Relaxed structures from a DFT study of Br on C's site in SiC (P63mc)

They can include metastable forms and reference structures, such as a clean host or a free molecule. Learned potentials proposed many of the starting structures, and made any amorphous part.

A periodic cell (BrC47Si48, charge +3), relaxed in HSE06:
96
Lattice="0 0 10.0772 9.2335 5.3309 0 0 10.6619 0" pbc="T T T"
Si 3.087 5.342 0.003
Si 1.546 7.984 0.002
Si 4.604 7.997 0.002
Si 6.149 10.673 0.002
Si 4.632 13.328 0.003
Si 7.69 13.315 0.002
C 1.563 2.679 1.842
C 7.671 8.009 1.842
C 0 10.634 1.842
C 4.621 2.669 1.888
C 0 5.326 1.895
C 3.084 5.331 1.888
C 6.159 5.332 1.895
C 1.538 7.991 1.888
C 4.613 8 1.888
C 3.074 10.664 1.895
C 6.151 10.662 1.888
C 7.697 13.321 1.888
Si -0.001 1.776 2.06
Si 4.618 4.442 2.514
Si 1.547 4.456 2.497
Si -0.001 7.105 2.514
Si 3.077 7.107 2.506
Si 6.138 7.106 2.497
Si 1.546 9.758 2.498
Si 4.614 9.773 2.514
Si 7.686 9.787 2.498
Si 3.094 12.438 2.497
Si 6.155 12.438 2.506
Si 7.685 15.088 2.497
Br 0.002 1.777 4.401
C 4.627 4.447 4.412
C 1.562 4.475 4.409
C 0 7.096 4.412
C 3.078 7.107 4.4
C 6.116 7.109 4.408
C 1.557 9.736 4.409
C 4.607 9.778 4.412
C 7.672 9.806 4.409
C 3.119 12.441 4.409
C 6.156 12.439 4.4
C 7.677 15.068 4.409
Si 3.119 5.369 5.044
Si 1.554 7.942 5.044
Si 4.564 8.011 5.044
Si 6.117 10.7 5.044
Si 4.671 13.342 5.044
Si 7.682 13.273 5.044
Si 0.001 5.338 5.056
Si 6.15 5.326 5.055
Si 3.086 10.658 5.056
Si 1.9 2.873 5.187
Si 7.336 8.203 5.187
Si 0 10.247 5.187
C 0.001 5.334 6.927
C 3.087 5.337 6.926
C 6.153 5.328 6.927
C 1.542 7.986 6.926
C 4.609 8 6.926
C 3.083 10.66 6.927
C 6.149 10.668 6.926
C 4.627 13.331 6.926
C 7.694 13.317 6.926
C 1.562 2.678 6.963
C 7.674 8.008 6.962
C 0.001 10.636 6.963
Si 0.002 3.581 7.561
Si 3.128 3.582 7.595
Si 1.547 6.214 7.568
Si 4.62 6.227 7.568
Si 7.673 6.205 7.561
Si 0.002 8.829 7.595
Si 3.072 8.882 7.568
Si 6.11 8.912 7.595
Si 1.565 11.537 7.561
Si 7.691 11.545 7.568
Si 4.617 11.558 7.568
Si 6.165 14.213 7.568
C 0.002 3.555 9.441
C 7.696 6.219 9.441
C 1.542 11.55 9.441
C 3.105 3.569 9.458
C 1.544 6.213 9.456
C 4.624 6.225 9.456
C 0.002 8.856 9.458
C 3.073 8.887 9.456
C 6.133 8.9 9.458
C 7.695 11.544 9.456
C 4.614 11.556 9.456
C 6.165 14.217 9.456
Si 1.568 2.682 10.013
Si 7.668 8.012 10.013
Si 0.001 10.629 10.013
Si 0.002 5.334 10.075
Si 6.154 5.329 10.075
Si 3.082 10.66 10.075

A periodic cell (BrC47Si48, charge +2, net moment 1 μB), relaxed in HSE06:
96
Lattice="0 0 10.0772 9.2335 5.3309 0 0 10.6619 0" pbc="T T T"
Si 1.546 7.986 0
Si 4.608 7.998 -0.001
Si 6.151 10.672 -0.001
Si 7.693 13.317 0
C 1.563 2.679 1.845
C 7.672 8.01 1.847
C 0.002 10.634 1.847
C 4.621 2.669 1.884
C 0.003 5.328 1.888
C 3.084 5.331 1.884
C 6.16 5.331 1.888
C 1.54 7.989 1.886
C 4.615 8 1.885
C 3.077 10.664 1.888
C 6.151 10.664 1.885
C 7.697 13.322 1.886
Si 0 1.776 2.101
Si 4.619 4.443 2.512
Si 1.546 4.457 2.5
Si 0.001 7.105 2.515
Si 3.08 7.106 2.511
Si 6.139 7.104 2.501
Si 1.551 9.758 2.499
Si 4.615 9.774 2.515
Si 7.688 9.79 2.499
Si 3.094 12.437 2.499
Si 6.155 12.439 2.511
Si 7.685 15.09 2.501
C 4.63 4.448 4.407
C 1.561 4.479 4.406
C 0.003 7.096 4.409
C 3.081 7.101 4.402
C 6.112 7.101 4.403
Br 9.217 7.101 4.437
C 1.574 9.73 4.401
C 4.607 9.781 4.409
C 7.677 9.825 4.399
C 3.122 12.437 4.405
C 6.151 12.442 4.402
C 7.671 15.068 4.405
Si -0.001 5.339 5.05
Si 6.152 5.328 5.049
Si 3.12 5.362 5.043
Si 1.556 7.946 5.045
Si 4.573 8.012 5.047
Si 3.085 10.656 5.05
Si 6.122 10.698 5.046
Si 4.666 13.346 5.044
Si 7.686 13.277 5.046
Si 1.905 2.875 5.184
Si 7.269 8.249 5.212
Si 0.008 10.185 5.205
C 0 5.332 6.925
C 3.086 5.337 6.926
C 6.159 5.331 6.925
C 1.545 7.983 6.928
C 4.606 7.996 6.929
C 3.08 10.659 6.925
C 6.148 10.674 6.929
C 4.627 13.33 6.926
C 7.692 13.318 6.928
C 1.562 2.678 6.961
C 7.677 8.006 6.971
C 0.001 10.638 6.969
Si 0.003 3.571 7.558
Si 3.124 3.579 7.583
Si 1.548 6.213 7.566
Si 4.62 6.228 7.563
Si 7.683 6.211 7.563
Si 0.002 8.832 7.585
Si 3.075 8.878 7.565
Si 6.113 8.911 7.582
Si 1.557 11.542 7.556
Si 7.688 11.55 7.564
Si 4.618 11.559 7.566
Si 6.166 14.212 7.564
C 0.003 3.557 9.441
C 7.693 6.217 9.446
C 1.544 11.55 9.44
C 3.102 3.567 9.454
C 1.544 6.213 9.455
C 4.623 6.225 9.453
C 0.005 8.859 9.459
C 3.074 8.886 9.454
C 6.136 8.9 9.457
C 7.695 11.545 9.454
C 4.614 11.556 9.456
C 6.165 14.216 9.453
Si 1.563 2.679 10.016
Si 7.672 8.011 10.018
Si 0.002 10.634 10.018
Si 0.001 5.335 10.071
Si 3.087 5.34 10.076
Si 6.153 5.328 10.072
Si 3.082 10.66 10.071
Si 4.63 13.329 10.076

A periodic cell (BrC47Si48, charge +1), relaxed in HSE06:
96
Lattice="0 0 10.0772 9.2335 5.3309 0 0 10.6619 0" pbc="T T T"
C 1.553 2.674 1.847
C 7.665 8.007 1.847
C 9.228 15.962 1.848
C 4.614 2.665 1.883
C 3.076 5.328 1.883
C 6.149 5.326 1.882
C 1.534 7.987 1.883
C 4.61 7.996 1.883
C 3.071 10.662 1.882
C 6.145 10.661 1.883
C 9.23 10.657 1.882
C 7.691 13.321 1.884
Si 9.224 7.103 2.141
Si 4.612 4.439 2.515
Si 1.538 4.453 2.501
Si 3.074 7.104 2.516
Si 6.135 7.098 2.507
Si 1.546 9.756 2.503
Si 4.608 9.772 2.517
Si 7.683 9.788 2.503
Si 3.087 12.433 2.501
Si 6.15 12.436 2.516
Si 9.228 12.432 2.517
Si 7.676 15.091 2.508
C 4.619 4.443 4.407
C 1.552 4.478 4.404
C 3.076 7.1 4.404
C 6.105 7.087 4.401
C 1.58 9.727 4.395
C 4.598 9.782 4.406
C 7.677 9.832 4.393
C 3.116 12.432 4.403
C 6.146 12.439 4.404
C 9.232 12.421 4.406
C 7.655 15.069 4.403
Br 9.192 7.089 4.451
Si 6.144 5.324 5.045
Si 3.111 5.359 5.042
Si 1.546 7.951 5.047
Si 3.078 10.652 5.045
Si 6.12 10.686 5.049
Si 9.224 10.667 5.045
Si 4.657 13.34 5.042
Si 4.578 8.015 5.052
Si 7.688 13.28 5.051
Si 1.893 2.869 5.179
Si 7.201 8.283 5.236
Si 0.004 10.113 5.228
C 3.076 5.331 6.925
C 6.152 5.328 6.926
C 1.544 7.977 6.93
C 4.593 7.99 6.935
C 3.071 10.657 6.925
C 6.14 10.678 6.933
C 9.226 10.658 6.925
C 4.616 13.326 6.925
C 7.68 13.313 6.933
C 1.555 2.675 6.958
C 7.674 7.998 6.978
C 9.225 15.971 6.976
Si 3.112 3.574 7.574
Si 1.543 6.211 7.563
Si 4.607 6.226 7.558
Si 7.683 6.211 7.562
Si 3.069 8.87 7.563
Si 6.108 8.907 7.561
Si 9.229 8.889 7.552
Si 1.541 11.544 7.551
Si 7.678 11.55 7.562
Si 4.612 11.558 7.564
Si 6.157 14.203 7.559
Si 9.229 14.163 7.565
C 1.534 0.887 9.438
C 7.684 6.213 9.447
C 9.23 8.882 9.439
C 3.095 3.564 9.451
C 1.536 6.207 9.453
C 4.615 6.221 9.45
C 3.066 8.886 9.454
C 6.127 8.898 9.453
C 7.69 11.54 9.454
C 4.604 11.553 9.454
C 6.157 14.213 9.45
C 9.231 14.185 9.455
Si 1.555 2.675 10.019
Si 7.663 8.007 10.018
Si 9.227 15.961 10.019
Si 3.079 5.337 10.073
Si 6.146 5.325 10.07
Si 1.538 7.982 10.073
Si 4.601 7.996 10.073
Si 3.072 10.66 10.068
Si 6.143 10.667 10.073
Si 9.229 10.659 10.068
Si 4.622 13.326 10.073
Si 7.686 13.313 10.074

A periodic cell (BrC47Si48, net moment 1 μB), relaxed in HSE06:
96
Lattice="0 0 10.0772 9.2335 5.3309 0 0 10.6619 0" pbc="T T T"
Si 3.086 5.335 0
Si 1.542 7.991 0
Si 4.625 13.329 0
Si 7.7 13.321 0
Si 0.001 1.777 1.902
C 1.594 2.696 1.86
C 0.006 5.326 1.886
C 3.088 5.336 1.888
C 6.161 5.331 1.885
C 1.545 7.988 1.888
C 4.612 8 1.886
C 7.646 8.027 1.856
C 0.004 10.602 1.857
C 3.076 10.667 1.886
C 6.153 10.668 1.886
C 4.627 13.33 1.888
C 7.697 13.319 1.888
Si 4.622 4.443 2.517
Si 1.552 4.451 2.508
Si 0.004 7.103 2.517
Si 3.082 7.109 2.52
Si 6.145 7.109 2.509
Si 1.546 9.76 2.508
Si 4.615 9.777 2.515
Si 7.688 9.784 2.509
Si 3.092 12.444 2.508
Si 6.158 12.438 2.52
Si 7.693 15.091 2.508
C 4.625 4.445 4.411
C 1.562 4.481 4.413
C 0.006 7.094 4.407
C 3.083 7.108 4.412
C 6.109 7.086 4.4
Br 9.196 7.096 4.409
C 1.587 9.733 4.402
C 4.603 9.786 4.404
C 7.69 9.837 4.397
C 3.124 12.437 4.413
C 6.156 12.438 4.412
C 7.662 15.07 4.406
Si 0 5.339 5.046
Si 6.152 5.328 5.045
Si 3.117 5.362 5.045
Si 3.087 10.656 5.046
Si 4.663 13.341 5.045
Si 1.548 7.961 5.051
Si 4.598 8.02 5.057
Si 6.131 10.675 5.054
Si 7.699 13.289 5.053
Si 1.858 2.847 5.169
Si 7.208 8.285 5.243
Si 0.01 10.163 5.217
C 0.001 5.333 6.924
C 3.087 5.336 6.927
C 6.157 5.329 6.924
C 1.551 7.979 6.933
C 4.595 7.993 6.94
C 3.082 10.659 6.924
C 6.147 10.686 6.938
C 4.626 13.331 6.927
C 7.688 13.313 6.935
C 1.565 2.679 6.961
C 7.687 8 6.986
C 0.002 10.642 6.979
Si 0.004 3.564 7.557
Si 3.118 3.576 7.578
Si 1.551 6.214 7.566
Si 4.617 6.23 7.564
Si 7.689 6.214 7.563
Si 0.003 8.839 7.565
Si 3.076 8.875 7.568
Si 6.119 8.908 7.554
Si 1.552 11.545 7.556
Si 4.62 11.562 7.569
Si 7.687 11.552 7.567
Si 6.167 14.208 7.563
C 0.005 3.571 9.434
C 3.099 3.565 9.449
C 7.679 6.208 9.438
C 0.006 8.861 9.447
C 6.138 8.9 9.444
C 1.556 11.544 9.432
C 1.546 6.214 9.457
C 4.621 6.225 9.456
C 3.075 8.887 9.459
C 7.697 11.546 9.459
C 4.615 11.556 9.458
C 6.164 14.212 9.455
Si 1.542 2.667 10.038
Si 7.689 8 10.032
Si 0.001 10.656 10.035
Si 0.005 5.333 10.071
Si 6.154 5.327 10.07
Si 4.616 8.003 10.075
Si 3.082 10.663 10.071
Si 6.153 10.663 10.076

A periodic cell (BrC47Si48, charge +2, net moment 1 μB), relaxed in HSE06:
96
Lattice="0 0 10.0772 9.2335 5.3309 0 0 10.6619 0" pbc="T T T"
Si 4.605 8.002 0
Si 4.631 13.332 -0.001
C 1.564 2.682 1.845
C 7.672 8.013 1.846
C 0.001 10.64 1.842
C 4.622 2.673 1.885
C 0.001 5.328 1.886
C 3.084 5.334 1.884
C 6.157 5.337 1.887
C 1.539 7.993 1.884
C 4.612 8.003 1.886
C 3.078 10.668 1.887
C 6.151 10.666 1.885
C 7.696 13.325 1.884
Si 0 1.78 2.102
Si 4.619 4.447 2.514
Si 1.546 4.46 2.499
Si -0.001 7.107 2.512
Si 3.075 7.109 2.512
Si 6.137 7.11 2.498
Si 1.55 9.763 2.5
Si 4.614 9.778 2.514
Si 7.687 9.792 2.498
Si 3.096 12.44 2.499
Si 6.157 12.442 2.512
Si 7.684 15.095 2.501
C 1.561 4.48 4.406
C 4.627 4.451 4.41
C 0.002 7.09 4.401
C 3.079 7.104 4.403
C 6.116 7.115 4.406
Br 9.23 7.065 4.427
C 1.583 9.741 4.39
C 4.609 9.782 4.41
C 7.673 9.814 4.405
C 3.119 12.446 4.407
C 6.156 12.44 4.402
C 7.655 15.076 4.393
Si 0.001 5.343 5.047
Si 6.154 5.33 5.047
Si 3.117 5.368 5.041
Si 1.543 7.959 5.047
Si 4.565 8.014 5.042
Si 3.081 10.659 5.046
Si 6.121 10.702 5.041
Si 4.671 13.346 5.041
Si 7.696 13.29 5.049
Si 1.88 2.867 5.173
Si 7.351 8.202 5.175
Si 0.004 10.062 5.255
C 4.626 2.672 6.924
C 0.002 5.34 6.923
C 3.087 5.338 6.924
C 6.156 5.333 6.924
C 1.553 7.983 6.933
C 4.611 8.004 6.924
C 3.079 10.664 6.924
C 6.147 10.671 6.924
C 7.682 13.315 6.935
C 1.563 2.684 6.958
C 7.672 8.015 6.958
C 0 10.659 6.985
Si 0.002 3.582 7.554
Si 3.124 3.583 7.586
Si 1.551 6.219 7.567
Si 4.619 6.231 7.561
Si 7.681 6.213 7.559
Si 0.002 8.839 7.571
Si 3.074 8.882 7.565
Si 6.113 8.915 7.586
Si 1.556 11.545 7.558
Si 4.616 11.562 7.562
Si 7.687 11.551 7.566
Si 6.165 14.214 7.566
C 1.546 0.893 9.442
C 0.003 3.555 9.437
C 7.692 6.224 9.443
C 3.103 3.57 9.454
C 6.163 3.56 9.455
C 1.542 6.214 9.455
C 4.621 6.23 9.452
C 0.003 8.858 9.455
C 3.075 8.891 9.455
C 6.136 8.901 9.454
C 7.694 11.545 9.454
C 4.616 11.559 9.452
Si 1.565 2.681 10.018
Si 7.671 8.012 10.018
Si 0.002 10.633 10.013
Si 0.001 5.334 10.07
Si 3.085 5.344 10.075
Si 6.152 5.335 10.072
Si 1.542 7.99 10.076
Si 3.083 10.665 10.072
Si 6.151 10.674 10.076
Si 7.694 13.32 10.075

A periodic cell (BrC47Si48, charge +1, net moment 2 μB), relaxed in HSE06:
96
Lattice="0 0 10.0772 9.2335 5.3309 0 0 10.6619 0" pbc="T T T"
Si 0.001 1.777 1.859
C 1.593 2.695 1.851
C 0.003 5.325 1.885
C 3.087 5.335 1.882
C 6.162 5.333 1.885
C 1.542 7.988 1.882
C 4.611 8 1.882
C 7.645 8.027 1.85
C 0.003 10.602 1.851
C 3.074 10.665 1.885
C 6.151 10.667 1.881
C 4.626 13.331 1.882
C 7.696 13.319 1.883
Si 4.62 4.443 2.508
Si 1.552 4.45 2.498
Si 0.001 7.104 2.508
Si 3.079 7.107 2.506
Si 6.143 7.112 2.498
Si 1.542 9.758 2.498
Si 4.614 9.775 2.508
Si 7.684 9.783 2.498
Si 3.091 12.444 2.498
Si 6.156 12.438 2.506
Si 7.693 15.09 2.498
C 4.625 4.446 4.404
C 1.56 4.48 4.406
C 0.002 7.099 4.404
C 3.079 7.105 4.4
C 6.112 7.098 4.402
Br 9.216 7.102 4.377
C 1.574 9.733 4.402
C 4.609 9.779 4.403
C 7.68 9.825 4.4
C 3.122 12.436 4.406
C 6.153 12.439 4.4
C 7.669 15.069 4.405
Si 0 5.341 5.043
Si 6.15 5.326 5.043
Si 3.115 5.361 5.039
Si 1.552 7.953 5.04
Si 4.58 8.011 5.044
Si 3.088 10.655 5.043
Si 6.126 10.69 5.042
Si 4.662 13.342 5.039
Si 7.688 13.283 5.042
Si 1.875 2.858 5.174
Si 7.3 8.23 5.199
Si 0.007 10.228 5.189
C 0.001 5.335 6.917
C 3.086 5.338 6.921
C 6.153 5.328 6.917
C 1.545 7.983 6.923
C 4.603 7.997 6.926
C 3.084 10.659 6.917
C 6.148 10.674 6.924
C 4.628 13.329 6.921
C 7.691 13.315 6.924
C 1.561 2.677 6.958
C 7.677 8.005 6.967
C 0.001 10.638 6.964
Si 0.003 3.573 7.553
Si 3.12 3.577 7.578
Si 1.548 6.215 7.562
Si 4.618 6.229 7.56
Si 7.68 6.209 7.555
Si 0.002 8.836 7.577
Si 3.075 8.879 7.562
Si 6.116 8.909 7.574
Si 1.558 11.54 7.552
Si 7.689 11.548 7.561
Si 4.619 11.559 7.563
Si 6.166 14.21 7.56
C 0.003 3.572 9.426
C 3.099 3.565 9.444
C 7.68 6.209 9.427
C 0.004 8.862 9.446
C 6.138 8.899 9.444
C 1.556 11.542 9.425
C 1.545 6.215 9.451
C 4.621 6.225 9.45
C 3.075 8.885 9.451
C 7.695 11.546 9.451
C 4.616 11.556 9.451
C 6.164 14.214 9.45
Si 1.545 2.668 10.027
Si 7.69 7.999 10.026
Si 0.001 10.656 10.027
Si 0.003 5.334 10.065
Si 3.084 5.335 10.072
Si 6.154 5.328 10.066
Si 1.542 7.99 10.073
Si 4.613 8 10.072
Si 3.082 10.661 10.065
Si 6.152 10.666 10.072
Si 4.624 13.329 10.072
Si 7.697 13.32 10.073

A periodic cell (BrC47Si48, charge +3), relaxed in DD-RSH-CAM:
96
Lattice="0 0 10.0772 9.2335 5.3309 0 0 10.6619 0" pbc="T T T"
Si 3.087 5.342 0.002
Si 1.546 7.984 0.002
Si 4.604 7.997 0.002
Si 6.149 10.673 0.002
Si 4.631 13.328 0.002
Si 7.69 13.315 0.002
C 1.563 2.679 1.842
C 7.67 8.009 1.842
C 0 10.633 1.842
C 4.621 2.669 1.888
C 0 5.326 1.895
C 3.084 5.331 1.888
C 6.159 5.332 1.895
C 1.538 7.991 1.888
C 4.613 8 1.888
C 3.074 10.663 1.895
C 6.151 10.662 1.888
C 7.697 13.321 1.888
Si -0.001 1.776 2.061
Si 4.617 4.442 2.514
Si 1.547 4.456 2.497
Si -0.001 7.105 2.514
Si 3.077 7.107 2.506
Si 6.138 7.106 2.497
Si 1.546 9.758 2.498
Si 4.614 9.773 2.514
Si 7.685 9.787 2.497
Si 3.094 12.438 2.497
Si 6.155 12.438 2.506
Si 7.685 15.088 2.497
Br 0.002 1.777 4.402
C 4.627 4.447 4.412
C 1.562 4.476 4.408
C 0 7.096 4.412
C 3.078 7.107 4.4
C 6.115 7.109 4.408
C 1.557 9.736 4.408
C 4.607 9.779 4.412
C 7.673 9.807 4.408
C 3.119 12.441 4.408
C 6.156 12.439 4.4
C 7.676 15.068 4.408
Si 3.119 5.369 5.044
Si 1.554 7.943 5.044
Si 4.564 8.011 5.044
Si 6.117 10.7 5.044
Si 4.671 13.342 5.044
Si 7.682 13.273 5.044
Si 0.001 5.338 5.056
Si 6.15 5.326 5.056
Si 3.086 10.658 5.056
Si 1.899 2.873 5.186
Si 7.337 8.202 5.186
Si 0 10.247 5.187
C 0.002 5.335 6.927
C 3.087 5.337 6.926
C 6.153 5.328 6.927
C 1.542 7.986 6.926
C 4.609 8 6.926
C 3.083 10.659 6.927
C 6.149 10.668 6.926
C 4.627 13.331 6.926
C 7.694 13.317 6.926
C 1.562 2.677 6.963
C 7.674 8.008 6.963
C 0.001 10.637 6.963
Si 0.002 3.581 7.56
Si 3.128 3.581 7.595
Si 1.547 6.214 7.568
Si 4.62 6.227 7.568
Si 7.673 6.205 7.56
Si 0.002 8.829 7.595
Si 3.073 8.882 7.568
Si 6.11 8.912 7.595
Si 1.565 11.536 7.56
Si 7.691 11.545 7.568
Si 4.618 11.558 7.568
Si 6.165 14.213 7.568
C 0.003 3.555 9.441
C 7.696 6.219 9.441
C 1.542 11.55 9.441
C 3.106 3.569 9.458
C 1.544 6.213 9.456
C 4.624 6.225 9.456
C 0.003 8.856 9.458
C 3.073 8.887 9.456
C 6.133 8.9 9.458
C 7.695 11.544 9.456
C 4.615 11.556 9.456
C 6.165 14.217 9.456
Si 1.568 2.682 10.013
Si 7.668 8.012 10.013
Si 0.001 10.629 10.013
Si 0.002 5.334 10.075
Si 6.154 5.329 10.075
Si 3.082 10.66 10.075

A periodic cell (BrC47Si48, charge +2, net moment 1 μB), relaxed in DD-RSH-CAM:
96
Lattice="0 0 10.0772 9.2335 5.3309 0 0 10.6619 0" pbc="T T T"
Si 1.546 7.986 0
Si 4.608 7.998 -0.001
Si 6.151 10.672 -0.001
Si 7.693 13.317 -0.001
C 1.563 2.679 1.844
C 7.672 8.01 1.846
C 0.002 10.634 1.846
C 4.62 2.668 1.884
C 0.003 5.328 1.888
C 3.083 5.331 1.884
C 6.159 5.331 1.888
C 1.54 7.99 1.886
C 4.615 8 1.886
C 3.077 10.664 1.888
C 6.151 10.664 1.886
C 7.697 13.322 1.886
Si 0 1.776 2.102
Si 4.619 4.442 2.512
Si 1.546 4.456 2.5
Si 0.001 7.105 2.515
Si 3.079 7.106 2.511
Si 6.139 7.104 2.501
Si 1.55 9.758 2.499
Si 4.615 9.774 2.515
Si 7.688 9.79 2.499
Si 3.094 12.437 2.499
Si 6.155 12.439 2.511
Si 7.685 15.09 2.501
C 4.63 4.449 4.407
C 1.56 4.48 4.406
C 0.002 7.096 4.41
C 3.08 7.101 4.402
C 6.113 7.101 4.403
Br 9.218 7.102 4.437
C 1.574 9.73 4.401
C 4.607 9.78 4.41
C 7.677 9.825 4.4
C 3.122 12.437 4.405
C 6.151 12.443 4.402
C 7.67 15.069 4.405
Si 3.12 5.362 5.044
Si 1.556 7.946 5.045
Si 4.572 8.012 5.047
Si 3.085 10.656 5.05
Si 6.122 10.698 5.045
Si 4.665 13.346 5.044
Si 7.686 13.277 5.046
Si -0.001 5.339 5.05
Si 6.152 5.328 5.05
Si 1.906 2.875 5.185
Si 7.274 8.246 5.21
Si 0.008 10.188 5.204
C -0.001 5.333 6.926
C 3.085 5.338 6.926
C 6.158 5.331 6.925
C 1.545 7.983 6.928
C 4.606 7.996 6.929
C 3.081 10.658 6.925
C 6.148 10.673 6.929
C 4.627 13.329 6.927
C 7.691 13.318 6.928
C 1.561 2.677 6.961
C 7.677 8.006 6.972
C 0.001 10.638 6.969
Si 0.003 3.572 7.557
Si 3.124 3.579 7.582
Si 1.548 6.214 7.566
Si 4.619 6.228 7.564
Si 7.683 6.211 7.563
Si 0.002 8.833 7.584
Si 3.076 8.877 7.565
Si 6.113 8.911 7.582
Si 1.558 11.541 7.556
Si 4.618 11.559 7.567
Si 7.688 11.55 7.564
Si 6.165 14.212 7.564
C 0.003 3.558 9.441
C 7.693 6.217 9.446
C 1.544 11.55 9.439
C 3.102 3.567 9.453
C 1.544 6.213 9.456
C 4.623 6.225 9.454
C 0.005 8.859 9.458
C 3.075 8.886 9.455
C 6.136 8.9 9.458
C 7.695 11.546 9.454
C 4.614 11.556 9.456
C 6.165 14.216 9.454
Si 1.563 2.679 10.015
Si 7.672 8.011 10.017
Si 0.002 10.634 10.017
Si 0.001 5.335 10.071
Si 3.087 5.34 10.075
Si 6.153 5.328 10.072
Si 3.082 10.66 10.071
Si 4.629 13.329 10.075

A periodic cell (BrC47Si48, charge +1), relaxed in DD-RSH-CAM:
96
Lattice="0 0 10.0772 9.2335 5.3309 0 0 10.6619 0" pbc="T T T"
C 1.553 2.674 1.846
C 7.665 8.007 1.847
C 9.228 15.961 1.847
C 4.613 2.665 1.882
C 3.076 5.328 1.882
C 6.149 5.326 1.883
C 1.533 7.987 1.883
C 4.61 7.996 1.883
C 3.071 10.661 1.882
C 6.145 10.661 1.883
C 9.23 10.657 1.882
C 7.691 13.321 1.884
Si 9.224 7.102 2.141
Si 4.611 4.439 2.515
Si 1.538 4.453 2.501
Si 3.074 7.104 2.516
Si 6.135 7.097 2.507
Si 1.546 9.756 2.503
Si 4.608 9.771 2.517
Si 7.683 9.787 2.503
Si 3.086 12.432 2.501
Si 6.149 12.436 2.516
Si 9.228 12.432 2.517
Si 7.676 15.091 2.508
C 4.62 4.444 4.407
C 1.551 4.479 4.404
C 3.076 7.099 4.404
C 6.105 7.087 4.401
C 1.581 9.727 4.395
C 4.599 9.781 4.407
C 7.678 9.832 4.394
C 3.116 12.431 4.403
C 6.145 12.439 4.404
C 9.232 12.421 4.407
C 7.655 15.069 4.404
Br 9.194 7.09 4.45
Si 6.144 5.324 5.046
Si 3.111 5.358 5.042
Si 1.546 7.951 5.047
Si 3.079 10.652 5.046
Si 6.121 10.687 5.049
Si 9.224 10.667 5.046
Si 4.656 13.341 5.042
Si 4.577 8.014 5.052
Si 7.688 13.28 5.051
Si 1.894 2.87 5.18
Si 7.206 8.28 5.234
Si 0.004 10.118 5.226
C 3.076 5.332 6.925
C 6.151 5.328 6.926
C 1.544 7.977 6.93
C 4.594 7.99 6.935
C 3.072 10.656 6.926
C 6.141 10.678 6.932
C 9.225 10.659 6.926
C 4.616 13.325 6.925
C 7.679 13.313 6.933
C 1.554 2.675 6.958
C 7.674 7.998 6.978
C 9.225 15.972 6.976
Si 3.111 3.573 7.572
Si 1.543 6.212 7.563
Si 4.606 6.226 7.559
Si 7.682 6.211 7.562
Si 3.07 8.869 7.563
Si 6.108 8.906 7.562
Si 9.229 8.89 7.552
Si 1.542 11.543 7.551
Si 4.613 11.557 7.564
Si 7.677 11.551 7.562
Si 6.157 14.203 7.559
Si 9.229 14.163 7.566
C 1.534 0.887 9.437
C 7.684 6.212 9.447
C 9.23 8.882 9.439
C 3.095 3.564 9.451
C 1.535 6.208 9.453
C 4.615 6.221 9.45
C 3.067 8.886 9.454
C 6.128 8.898 9.453
C 7.69 11.54 9.454
C 4.604 11.553 9.454
C 6.156 14.213 9.451
C 9.231 14.185 9.455
Si 1.555 2.675 10.018
Si 7.663 8.006 10.018
Si 9.227 15.962 10.018
Si 3.079 5.336 10.073
Si 6.145 5.325 10.07
Si 1.538 7.983 10.073
Si 4.601 7.996 10.073
Si 3.072 10.659 10.068
Si 6.143 10.667 10.073
Si 9.228 10.659 10.068
Si 4.622 13.325 10.073
Si 7.686 13.314 10.074

A periodic cell (BrC47Si48, net moment 1 μB), relaxed in DD-RSH-CAM:
96
Lattice="0 0 10.0772 9.2335 5.3309 0 0 10.6619 0" pbc="T T T"
Si 1.542 7.99 0
Si 4.624 13.329 -0.001
Si 7.699 13.32 0
Si 0.001 1.777 1.906
C 1.594 2.695 1.859
C 0.006 5.326 1.886
C 3.088 5.336 1.887
C 6.161 5.331 1.886
C 1.545 7.988 1.888
C 4.613 8 1.887
C 7.646 8.027 1.856
C 0.004 10.602 1.858
C 3.075 10.666 1.886
C 6.152 10.668 1.886
C 4.627 13.33 1.887
C 7.697 13.319 1.889
Si 4.621 4.443 2.517
Si 1.552 4.45 2.508
Si 0.003 7.103 2.517
Si 3.082 7.108 2.52
Si 6.145 7.109 2.51
Si 1.545 9.758 2.508
Si 4.615 9.776 2.516
Si 7.687 9.785 2.508
Si 3.092 12.443 2.508
Si 6.157 12.438 2.52
Si 7.693 15.091 2.509
C 4.627 4.446 4.41
C 1.56 4.483 4.412
C 0.005 7.096 4.409
C 3.083 7.106 4.412
C 6.111 7.086 4.403
Br 9.198 7.099 4.412
C 1.585 9.731 4.404
C 4.604 9.785 4.405
C 7.689 9.838 4.398
C 3.125 12.434 4.411
C 6.153 12.438 4.412
C 7.665 15.07 4.409
Si -0.001 5.34 5.047
Si 6.152 5.327 5.047
Si 3.118 5.359 5.046
Si 1.552 7.959 5.05
Si 3.087 10.655 5.047
Si 4.659 13.343 5.046
Si 4.596 8.019 5.058
Si 6.131 10.677 5.054
Si 7.695 13.287 5.052
Si 1.875 2.857 5.177
Si 7.221 8.279 5.237
Si 0.011 10.184 5.209
C 0 5.333 6.925
C 3.086 5.337 6.928
C 6.156 5.329 6.924
C 1.549 7.98 6.932
C 4.595 7.993 6.939
C 3.082 10.659 6.925
C 6.146 10.685 6.936
C 4.627 13.329 6.928
C 7.689 13.314 6.933
C 1.562 2.677 6.964
C 7.684 8 6.984
C 0 10.639 6.976
Si 0.004 3.562 7.557
Si 3.117 3.575 7.574
Si 1.551 6.213 7.567
Si 4.616 6.231 7.564
Si 7.689 6.213 7.562
Si 0.002 8.837 7.568
Si 3.076 8.874 7.567
Si 6.117 8.908 7.555
Si 1.551 11.546 7.555
Si 4.62 11.562 7.569
Si 7.686 11.552 7.566
Si 6.167 14.207 7.563
C 0.004 3.572 9.434
C 3.099 3.565 9.447
C 7.678 6.208 9.437
C 0.006 8.862 9.449
C 6.139 8.9 9.444
C 1.556 11.543 9.432
C 1.546 6.215 9.457
C 4.621 6.225 9.456
C 3.075 8.886 9.459
C 7.696 11.546 9.458
C 4.615 11.556 9.459
C 6.165 14.212 9.455
Si 1.543 2.667 10.036
Si 7.69 8 10.032
Si 0.001 10.657 10.035
Si 0.004 5.333 10.07
Si 3.085 5.334 10.076
Si 6.154 5.327 10.07
Si 4.616 8.003 10.075
Si 3.081 10.662 10.07
Si 6.152 10.664 10.076
